Relaxed structures: Im-3m Na(100) on Pnma FeB(210)

2 cells of Na(100) on 1 of FeB(210), with [001] along [001]; the film is strained by −2.8% and −4.4% in the plane and +5.8% along its normal. The learned potential PET-MAD placed the film on the substrate, for up to three pairs of terminations. DFT then relaxed up to 6 Å on each side of the interface, with the rest of the substrate held and the rest of the film rigid, and the same atoms of each slab alone.

The interface (B24Fe24Na12), relaxed in r2SCAN+rVV10:
60
Lattice="4.0674 0 0 0 8.0003 0 0 0 38.4" pbc="T T F"
B 1.568 3.647 7.329
B 0.466 7.647 7.329
Fe 1.55 1.514 7.47
Fe 0.484 5.514 7.47
Fe 3.583 3.109 7.901
Fe 2.518 7.109 7.901
B 3.602 0.977 8.043
B 2.499 4.977 8.043
B 0.466 1.772 9.325
B 1.568 5.772 9.325
Fe 1.55 3.639 9.467
Fe 0.484 7.639 9.467
Fe 2.518 1.234 9.898
Fe 3.583 5.234 9.898
B 3.602 3.102 10.039
B 2.499 7.102 10.039
B 0.466 3.897 11.322
B 1.568 7.897 11.322
Fe 0.484 1.764 11.463
Fe 1.55 5.764 11.463
Fe 2.518 3.36 11.894
Fe 3.583 7.36 11.894
B 2.499 1.227 12.035
B 3.602 5.227 12.035
B 1.568 2.022 13.318
B 0.466 6.022 13.318
Fe 0.484 3.889 13.459
Fe 1.55 7.89 13.459
Fe 3.574 1.491 13.9
Fe 2.527 5.491 13.9
B 2.504 3.357 14.026
B 3.597 7.357 14.026
B 0.469 0.158 15.303
B 1.564 4.159 15.303
Fe 1.549 2.024 15.467
Fe 0.484 6.024 15.467
Fe 3.592 3.62 15.849
Fe 2.51 7.62 15.849
B 3.648 1.487 16.048
B 2.453 5.488 16.047
Fe 0.533 0.138 17.431
Fe 1.5 4.138 17.43
B 0.448 2.296 17.484
B 1.586 6.296 17.484
Fe 2.509 1.72 17.719
Fe 3.592 5.721 17.719
B 3.501 3.644 17.999
B 2.6 7.644 17.998
Na 0.932 2.719 20.045
Na 1.105 6.714 20.044
Na 3.036 0.774 22.204
Na 3.067 4.775 22.21
Na 1.02 2.806 24.469
Na 1.016 6.809 24.471
Na 3.051 0.818 26.805
Na 3.051 4.818 26.805
Na 1.019 2.816 29.002
Na 1.019 6.816 29.002
Na 3.058 0.816 31.297
Na 3.058 4.816 31.297

The strained slab of Im-3m Na(100) alone (Na12), relaxed in r2SCAN+rVV10:
12
Lattice="4.0674 0 0 0 8.0003 0 0 0 25.6" pbc="T T F"
Na 1.021 2.821 7.203
Na 1.021 6.821 7.203
Na 3.053 0.821 9.418
Na 3.053 4.822 9.418
Na 1.018 2.822 11.656
Na 1.018 6.822 11.656
Na 3.052 0.822 13.89
Na 3.052 4.823 13.89
Na 1.019 2.82 16.088
Na 1.019 6.82 16.088
Na 3.058 0.821 18.382
Na 3.058 4.821 18.382
